Relaxed structures from a DFT study of the aqueous equilibrium [BaF(H2O)7]⁺ ⇌ [BaF(OH)(H2O)6] + H⁺

They can include metastable forms and fragments. Learned potentials proposed many of the starting structures.

A dissolved species (1 Ba, 1 F, 14 H and 7 O atoms, charge +1, singlet), relaxed in B3LYP-D4 in a continuum of water:
23
pbc="F F F"
Ba 0.248 -0.084 0.175
F 0.565 -0.382 2.714
O 2.447 1.681 0.227
O -2.543 -0.219 0.587
O -0.809 -0.968 -2.32
O -0.79 2.186 -1.12
O -0.178 -2.859 0.411
O -0.167 2.04 2.346
O 2.425 -1.23 -1.185
H 3.371 1.389 0.224
H 2.432 2.456 0.81
H -2.931 -0.745 1.304
H -3.074 0.592 0.561
H -1.734 -1.249 -2.394
H -0.321 -1.578 -2.895
H -1.032 3.002 -0.655
H -1.396 2.138 -1.875
H -0.309 -3.32 1.254
H -0.702 -3.361 -0.232
H 0.087 1.148 2.719
H -1.078 2.191 2.637
H 2.403 -2.101 -1.609
H 3.087 -0.726 -1.683

A dissolved species (1 Ba, 1 F, 12 H and 6 O atoms, charge +1, singlet), relaxed in B3LYP-D4 in a continuum of water:
20
pbc="F F F"
Ba -0.288 0.807 -0.222
F -1.054 2.899 -1.322
O 1.702 -1.064 -1.097
O -2.547 0.85 1.402
O -0.561 -2.038 0.43
O 2.016 2.262 0.403
O -1.355 -0.467 -2.467
O 0.581 -0.114 2.337
H 2.584 -1.091 -0.693
H 1.856 -1.239 -2.039
H -3.357 1.369 1.277
H -2.654 0.417 2.262
H 0.195 -2.291 -0.13
H -1.277 -2.641 0.18
H 2.329 3.028 -0.102
H 2.813 1.885 0.807
H -1.273 -1.41 -2.674
H -1.596 -0.043 -3.305
H 0.411 -1.067 2.244
H 1.474 -0.051 2.709

A dissolved species (1 Ba, 1 F, 14 H and 7 O atoms, charge +1, singlet), relaxed in B3LYP-D4 in a continuum of water:
23
pbc="F F F"
Ba 0.162 0.112 0.139
F 0.631 1.135 2.463
O 2.221 1.672 -0.978
O 0.328 -1.379 2.799
O -2.57 -0.199 0.743
O -0.53 0.327 -2.603
O -0.959 2.672 -0.276
O -0.647 -2.495 -0.585
O 2.498 -1.445 -0.093
H 3.163 1.441 -0.993
H 2.199 2.64 -1.022
H 0.444 -0.391 2.908
H -0.507 -1.591 3.241
H -2.944 -0.995 1.153
H -3.106 0.532 1.087
H -1.319 -0.103 -2.968
H -0.461 1.166 -3.085
H -1.741 2.805 -0.835
H -1.074 3.292 0.46
H -1.577 -2.743 -0.706
H -0.155 -3.079 -1.183
H 2.56 -2.315 0.331
H 3.382 -1.059 0.004

A dissolved species with 12 outer waters (1 Ba, 1 F, 38 H and 19 O atoms, charge +1, singlet), relaxed in B3LYP-D4 in a continuum of water:
59
pbc="F F F"
Ba 0.389 -0.085 -0.404
F 1.442 -1.074 1.908
O 2.398 1.841 0.092
O -2.417 -0.298 0.088
O -0.822 -1.056 -2.819
O -0.224 2.285 -1.793
O -0.201 -2.946 -0.21
O -0.127 0.95 2.365
O 2.771 -0.932 -1.611
H 3.255 1.389 0.249
H 2.201 2.377 0.888
H -2.561 -0.391 1.057
H -2.906 0.507 -0.21
H -1.507 -1.691 -2.519
H -0.194 -1.584 -3.372
H -0.717 2.967 -1.282
H -0.86 2.028 -2.499
H -0.331 -3.1 0.751
H -1.09 -3.04 -0.616
H 0.52 0.212 2.475
H -0.98 0.576 2.671
H 2.751 -1.912 -1.632
H 3.524 -0.669 -1.037
O 4.587 0.126 0.211
H 5.536 0.287 0.102
H 4.487 -0.421 1.035
O -0.441 -2.733 2.551
H 0.355 -2.143 2.429
H -0.202 -3.377 3.234
O -1.903 4.054 -0.455
H -1.576 4.382 0.425
H -2.098 4.85 -0.974
O -2.319 -0.734 2.81
H -1.742 -1.536 2.841
H -3.011 -0.865 3.474
O -2.67 -2.545 -1.383
H -2.788 -1.743 -0.812
H -3.542 -2.95 -1.492
O 1.047 -2.567 -4.139
H 1.4 -3.047 -3.352
H 0.68 -3.254 -4.715
O 3.968 -1.394 2.356
H 2.983 -1.277 2.244
H 4.179 -0.994 3.213
O -0.886 4.948 1.883
H -1.468 4.823 2.648
H -0.094 4.385 2.068
O -3.551 1.928 -1.007
H -4.487 2.145 -0.88
H -3.045 2.735 -0.745
O 1.95 -3.592 -1.746
H 1.18 -3.499 -1.132
H 2.32 -4.474 -1.593
O 1.244 3.256 2.269
H 0.712 2.437 2.441
H 1.747 3.417 3.081
O -2.238 1.253 -3.45
H -2.823 1.384 -2.674
H -1.804 0.381 -3.308

A dissolved species with 12 outer waters (1 Ba, 1 F, 40 H and 20 O atoms, charge +1, singlet), relaxed in B3LYP-D4 in a continuum of water:
62
pbc="F F F"
Ba -0.026 0.433 -0.149
F -0.867 2.911 -0.28
O -1.129 0.604 2.506
O 2.133 -1.432 0.126
O 2.161 1.437 -1.751
O -0.799 -2.25 -0.961
O -2.91 0.206 -0.252
O 1.057 -2.552 2.4
O 1.758 1.626 1.712
O -0.749 0.513 -2.963
H -1.344 1.567 2.556
H -0.381 0.433 3.121
H 3.083 -1.248 0.331
H 2.131 -2.002 -0.673
H 2.193 0.772 -2.476
H 1.99 2.299 -2.208
H -1.099 -2.724 -0.149
H -1.587 -2.133 -1.533
H -3.169 -0.34 0.522
H -3.104 -0.34 -1.039
H 1.466 -2.236 1.559
H 0.145 -2.818 2.147
H 2.666 1.688 1.349
H 1.796 1.034 2.491
H 0.083 0.253 -3.416
H -0.882 1.476 -3.117
O -3.108 -1.194 2.146
H -2.44 -0.528 2.445
H -3.817 -1.224 2.828
O 4.747 -0.84 0.69
H 4.641 0.131 0.533
H 4.932 -0.925 1.638
O -1.665 3.271 2.166
H -2.612 3.473 2.171
H -1.411 3.212 1.203
O -2.762 -1.258 -2.646
H -2.09 -0.603 -2.96
H -3.273 -1.532 -3.421
O 1.195 -0.211 3.742
H 1.422 -0.336 4.675
H 1.15 -1.12 3.337
O -1.499 -3.239 1.491
H -2.17 -2.571 1.795
H -1.883 -4.111 1.665
O 1.605 3.815 -2.999
H 1.906 3.825 -3.92
H 0.622 3.717 -3.048
O 1.505 -2.766 -2.225
H 1.651 -3.682 -2.505
H 0.596 -2.732 -1.824
O -5.155 -1.37 4.005
H -4.841 -1.453 4.92
H -5.724 -0.584 4.016
O 4.068 1.726 0.131
H 4.649 2.478 -0.054
H 3.454 1.646 -0.647
O -1.054 3.257 -2.803
H -1.071 3.206 -1.799
H -1.801 3.812 -3.07
O 1.74 -0.486 -3.699
H 2.171 -0.604 -4.558
H 1.708 -1.38 -3.276

A dissolved species (1 Ba, 1 F, 13 H and 7 O atoms, singlet), relaxed in B3LYP-D4 in a continuum of water:
22
pbc="F F F"
Ba -0.154 0.3 -0.177
F -2.324 0.43 1.397
O 2.554 1.572 -0.253
O -0.445 1.971 2.262
O 1.421 -1.104 1.687
O -1.921 -2.014 0.667
O 0.52 2.432 -1.559
O -1.992 -0.228 -2.214
O 1.148 -1.69 -1.677
H 1.886 2.063 -0.85
H 3.204 1.178 -0.853
H -1.283 1.442 2.183
H -0.022 1.669 3.079
H 1.039 -1.642 2.398
H 2.214 -0.705 2.076
H -2.249 -1.184 1.107
H -1.641 -2.595 1.389
H 0.368 3.376 -1.7
H -2.613 -0.972 -2.264
H -2.078 0.231 -3.064
H 0.694 -2.153 -2.399
H 1.674 -2.375 -1.235

A dissolved species (1 Ba, 1 F, 11 H and 6 O atoms, singlet), relaxed in B3LYP-D4 in a continuum of water:
19
pbc="F F F"
Ba -0.051 -0.115 0.184
F 0.363 1.067 -2.196
O 0.224 -2.85 -0.229
O -1.619 -0.582 -2.209
O -1.764 0.204 2.112
O -2.093 2.065 0.366
O 2.431 -0.763 1.256
O 1.537 2.277 -0.247
H 0.794 -3.434 0.296
H -0.474 -3.425 -0.577
H -1.495 -1.38 -2.743
H -0.917 0.054 -2.508
H -2.461 -0.107 2.704
H -2.131 1.451 1.176
H -1.789 2.922 0.699
H 2.624 -1.56 1.773
H 3.068 -0.101 1.568
H 1.247 2.012 -1.16
H 2.505 2.263 -0.264

A dissolved species (1 Ba, 1 F, 9 H and 5 O atoms, singlet), relaxed in B3LYP-D4 in a continuum of water:
16
pbc="F F F"
Ba 0.057 0.718 0.409
F -0.045 2.737 1.793
O 0.878 -1.571 1.965
O 2.689 0.392 -0.436
O 0.096 1.548 -2.253
O -2.473 -0.153 -0.686
O -1.632 -1.214 1.503
H 1.231 -2.369 1.545
H -0.134 -1.636 1.891
H 3.377 -0.112 0.025
H 2.981 0.429 -1.361
H 0.736 2.169 -2.634
H -0.711 1.664 -2.779
H -2.329 -0.705 0.157
H -2.52 -0.788 -1.417
H -2.201 -1.11 2.279

A dissolved species (1 Ba, 1 F, 15 H and 8 O atoms, singlet), relaxed in B3LYP-D4 in a continuum of water:
25
pbc="F F F"
Ba -0.313 0.219 0.161
F -0.482 1.666 -2.139
O 2.465 0.922 -0.312
O 1.377 -1.944 1.002
O -2.152 -0.036 2.022
O -0.42 3.177 -0.064
O -2.058 -2.205 0.654
O -2.632 0.308 -1.768
O 0.411 -1.867 -1.689
O 1.324 1.297 2.271
H 3.126 0.232 -0.477
H -2.708 -0.454 -2.361
H 2.125 1.286 1.715
H 0.405 3.674 0.043
H -2.938 0.219 2.523
H -1.632 -2.905 1.169
H 1.427 -2.323 0.105
H -0.27 -2.496 -1.977
H 2.721 1.655 -0.893
H 2.297 -1.805 1.27
H 0.915 -1.662 -2.492
H -0.407 2.83 -0.997
H 1.556 0.789 3.063
H -2.235 -1.447 1.316
H -1.901 0.869 -2.146

A dissolved species with 12 outer waters (1 Ba, 1 F, 37 H and 19 O atoms, singlet), relaxed in B3LYP-D4 in a continuum of water:
58
pbc="F F F"
Ba -0.491 0.262 -0.053
F -2.504 -0.386 1.487
O 2.575 2.538 -0.744
O -0.413 2.326 1.933
O 1.517 -0.442 1.888
O -1.591 -2.791 2.14
O 0.195 2.061 -1.778
O -1.766 -1.576 -1.738
O 1.844 -1.266 -0.693
H 1.654 2.414 -1.147
H 3.102 1.818 -1.147
H -0.777 1.897 2.736
H 0.554 2.411 2.089
H 1.136 -0.793 2.726
H 1.935 0.422 2.096
H -2.019 -1.93 1.909
H -0.914 -2.539 2.801
H -0.072 2.847 -2.283
H -1.685 -2.45 -1.294
H -1.186 -1.654 -2.536
H 1.67 -2.179 -1.031
H 2.032 -1.336 0.263
O 2.363 2.195 1.906
H 3.039 2.716 2.363
H 2.502 2.348 0.926
O 1.339 0.651 -3.641
H 2.239 0.506 -3.282
H 0.87 1.19 -2.905
O -1.625 0.599 3.799
H -2.426 0.792 4.338
H -1.995 0.217 2.963
O 0.113 -1.476 4.007
H -0.526 -0.728 4.132
H 0.441 -1.706 4.888
O -0.287 4.332 -3.714
H 0.292 3.826 -4.334
H 0.266 5.065 -3.404
O 0.106 -1.815 -3.754
H 0.608 -2.44 -3.195
H 0.59 -0.953 -3.704
O -1.191 -3.899 -0.284
H -1.268 -3.548 0.645
H -1.733 -4.701 -0.313
O -4.913 0.191 2.359
H -5.452 -0.614 2.332
H -4.032 -0.07 1.981
O 1.245 2.734 -5.394
H 1.359 1.943 -4.804
H 2.14 3.081 -5.527
O -4.159 1.036 4.873
H -4.438 0.388 5.537
H -4.523 0.7 4.016
O 1.087 -3.632 -1.764
H 1.649 -4.421 -1.757
H 0.296 -3.848 -1.212
O 3.635 0.246 -2.035
H 3.087 -0.402 -1.522
H 4.508 -0.16 -2.142

A dissolved species with 12 outer waters (1 Ba, 1 F, 39 H and 20 O atoms, singlet), relaxed in B3LYP-D4 in a continuum of water:
61
pbc="F F F"
Ba -0.155 0.086 -0.179
F 0.325 1.333 -2.529
O 2.771 -0.106 -0.137
O 0.624 -2.545 0.999
O -2.541 -0.664 0.654
O -0.674 2.847 0.371
O -2.791 -3.021 -0.427
O -1.933 -0.061 -2.686
O 0.847 -2.142 -1.706
O 0.915 0.606 2.426
H 3.035 -0.531 -0.983
H -1.8 -1.007 -2.907
H 1.612 -0.064 2.58
H 0.182 3.123 0.781
H -3.307 -0.082 0.51
H -2.372 -3.574 0.261
H 0.897 -2.719 0.074
H 0.13 -2.479 -2.288
H 3.142 0.804 -0.187
H 1.448 -2.348 1.495
H 1.608 -1.876 -2.262
H -0.72 3.301 -0.505
H 0.246 0.47 3.145
H -2.741 -2.079 -0.035
H -1.115 0.408 -2.956
O -1.561 -2.838 -2.792
H -2.034 -2.998 -1.924
H -1.888 -3.506 -3.412
O -2.934 2.888 1.875
H -2.098 2.938 1.346
H -3.195 3.809 2.023
O 2.786 1.673 -3.094
H 2.887 2.178 -3.915
H 1.798 1.581 -2.937
O 3.175 -1.018 -2.751
H 3.143 -0.076 -3.047
H 3.991 -1.393 -3.116
O -2.533 -1.669 3.028
H -2.574 -1.246 2.093
H -2.158 -2.555 2.859
O 1.788 3.103 1.558
H 1.596 2.228 1.965
H 2.402 2.915 0.817
O -1.42 -4.07 1.878
H -1.153 -4.954 2.17
H -0.587 -3.61 1.604
O -1.015 0.153 4.28
H -0.681 -0.213 5.112
H -1.56 -0.578 3.869
O 2.847 -1.419 2.191
H 3.697 -1.703 2.555
H 3.037 -0.966 1.329
O 3.529 2.517 -0.599
H 4.465 2.763 -0.557
H 3.332 2.353 -1.556
O -0.754 3.692 -2.239
H -0.311 2.825 -2.443
H -0.107 4.373 -2.477
O -4.724 1.404 0.399
H -4.109 1.99 0.903
H -4.71 1.75 -0.506
